Relaxed crystal structures

BaCu2O3 (Cmmm), relaxed in r2SCAN+rVV10:
{"group": "Cmmm", "cell": {"a": 3.958, "b": 11.57, "c": 3.852}, "sites": [["Ba", "2c", 0.5, 0, 0.5], ["Cu", "4i", 0, 0.1643, 0], ["O", "2a", 0, 0, 0], ["O", "4i", 0, 0.3264, 0]]}

BaCu2O3 (I41/amd), relaxed in r2SCAN+rVV10:
{"group": "I4_1/amd", "origin": 1, "cell": {"a": 3.928, "c": 22.997}, "sites": [["Ba", "4b", 0, 0, 0.5], ["Cu", "8e", 0, 0, 0.0821], ["O", "4a", 0, 0, 0], ["O", "8e", 0, 0, 0.1641]]}

BaCu2O3 (Pmma), relaxed in r2SCAN+rVV10:
{"group": "Pmma", "cell": {"a": 5.535, "b": 3.851, "c": 8.261}, "sites": [["Ba", "2f", 0.25, 0.5, 0.8224], ["Cu", "2e", 0.25, 0, 0.1628], ["Cu", "2e", 0.25, 0, 0.5043], ["O", "2a", 0, 0, 0], ["O", "4i", 0.0118, 0, 0.339]]}
